Relaxed structures: AlAs0.625Sb0.375/GaAs0.625Sb0.375 on AlAs0.625Sb0.375(001)

Each layer is strained to the substrate's lattice, and an alloy is one quasirandom cell.

Bulk GaAs0.625Sb0.375, strained in its (001) plane (GaAs0.625Sb0.375), relaxed in r2SCAN+rVV10:
{"group": "Pm", "cell": {"a": 8.277, "b": 8.277, "c": 11.589, "beta": 90.0}, "sites": [["As", "1a", 0.245, 0, 0.9426], ["As", "1a", 0.2471, 0, 0.4331], ["As", "1a", 0.7538, 0, 0.4328], ["As", "1b", 0.2453, 0.5, 0.4326], ["As", "2c", 0.0034, 0.246, 0.1925], ["As", "2c", 0.0054, 0.2464, 0.6827], ["As", "2c", 0.4962, 0.2461, 0.1917], ["Ga", "1a", 0.0013, 0, 0.5581], ["Ga", "1a", 0.0112, 0, 0.0712], ["Ga", "1a", 0.4872, 0, 0.067], ["Ga", "1a", 0.5002, 0, 0.545], ["Ga", "1b", 0.0004, 0.5, 0.0804], ["Ga", "1b", 0.0125, 0.5, 0.5657], ["Ga", "1b", 0.4851, 0.5, 0.5539], ["Ga", "1b", 0.4994, 0.5, 0.0755], ["Ga", "2c", 0.2387, 0.2368, 0.815], ["Ga", "2c", 0.2482, 0.249, 0.3144], ["Ga", "2c", 0.7513, 0.2376, 0.3066], ["Ga", "2c", 0.7632, 0.2499, 0.8052], ["Sb", "1a", 0.7532, 0, 0.9411], ["Sb", "1b", 0.2458, 0.5, 0.9418], ["Sb", "1b", 0.7521, 0.5, 0.4338], ["Sb", "1b", 0.7543, 0.5, 0.9417], ["Sb", "2c", 0.4966, 0.2459, 0.6838]]}

A superlattice of the two layers (24 Al, 34 As, 24 Ga and 14 Sb atoms), relaxed in r2SCAN:
96
Lattice="8.2774 0 0 0 8.2774 0 0 0 34.9199" pbc="T T T"
Al 0 0.025 0.709
Al 4.139 0.09 0.808
Al 0 4.109 0.757
Al 4.139 4.047 0.858
As 2.036 0.03 2.141
As 6.241 0.03 2.141
As 2.036 4.105 2.205
As 6.241 4.105 2.205
Al 1.983 6.234 3.518
Al 6.295 6.234 3.518
Al 2.041 2.038 3.611
Al 6.236 2.038 3.611
As 0 2.028 5.025
As 4.139 2.007 4.986
Sb 4.139 6.243 5.045
As 0 6.259 4.995
Al 0 4.147 6.314
Al 4.139 3.995 6.424
Al 0 0.008 6.495
Al 4.139 0.118 6.602
As 2.033 0.05 7.963
As 6.244 0.05 7.963
Sb 2.031 4.106 7.978
Sb 6.246 4.106 7.978
Al 2.068 6.328 9.415
Al 6.209 6.328 9.415
Al 1.95 1.965 9.537
Al 6.328 1.965 9.537
Sb 4.139 2.028 11.039
Sb 0 6.239 11.04
Sb 4.139 6.25 11.041
As 0 2.018 11.051
Al 0 4.02 12.514
Al 0 0.101 12.596
Al 4.139 4.134 12.622
Al 4.139 0.003 12.709
As 2.032 0.032 14.037
As 6.245 0.032 14.037
As 2.033 4.102 13.97
As 6.245 4.102 13.97
Al 1.942 6.189 15.343
Al 6.336 6.189 15.343
Al 2.073 2.084 15.447
Al 6.205 2.084 15.447
As 0 2.085 16.814
Sb 4.139 6.189 16.81
As 4.139 2.085 16.851
As 0 6.19 16.856
Ga 0 0.031 18.213
Ga 4.139 0.074 18.297
Ga 0 4.103 18.259
Ga 4.139 4.061 18.345
As 2.041 0.028 19.641
As 6.236 0.028 19.641
As 2.041 4.107 19.7
As 6.237 4.107 19.7
Ga 1.992 6.232 21.018
Ga 6.286 6.232 21.018
Ga 2.043 2.039 21.106
Ga 6.234 2.039 21.106
As 0 2.036 22.517
As 4.139 2.02 22.487
As 0 6.248 22.479
Sb 4.139 6.236 22.533
Ga 0 4.147 23.811
Ga 4.139 4.009 23.915
Ga 0 0.003 23.976
Ga 4.139 0.109 24.074
As 2.038 0.044 25.443
As 6.24 0.043 25.443
Sb 2.036 4.11 25.444
Sb 6.242 4.11 25.444
Ga 2.07 6.317 26.878
Ga 6.207 6.316 26.878
Ga 1.96 1.975 26.992
Ga 6.317 1.975 26.992
As 0 2.02 28.489
Sb 4.139 2.028 28.487
Sb 0 6.24 28.473
Sb 4.139 6.251 28.482
Ga 0 4.029 29.94
Ga 0 0.094 30.019
Ga 4.139 4.137 30.04
Ga 4.139 0.001 30.127
As 2.036 4.108 31.393
As 6.242 4.108 31.393
As 2.035 0.028 31.455
As 6.243 0.028 31.455
Ga 1.956 6.192 32.774
Ga 6.321 6.192 32.774
Ga 2.07 2.083 32.863
Ga 6.208 2.083 32.863
Sb 4.139 6.19 34.239
As 0 2.084 34.252
As 4.139 2.085 34.279
As 0 6.191 34.282
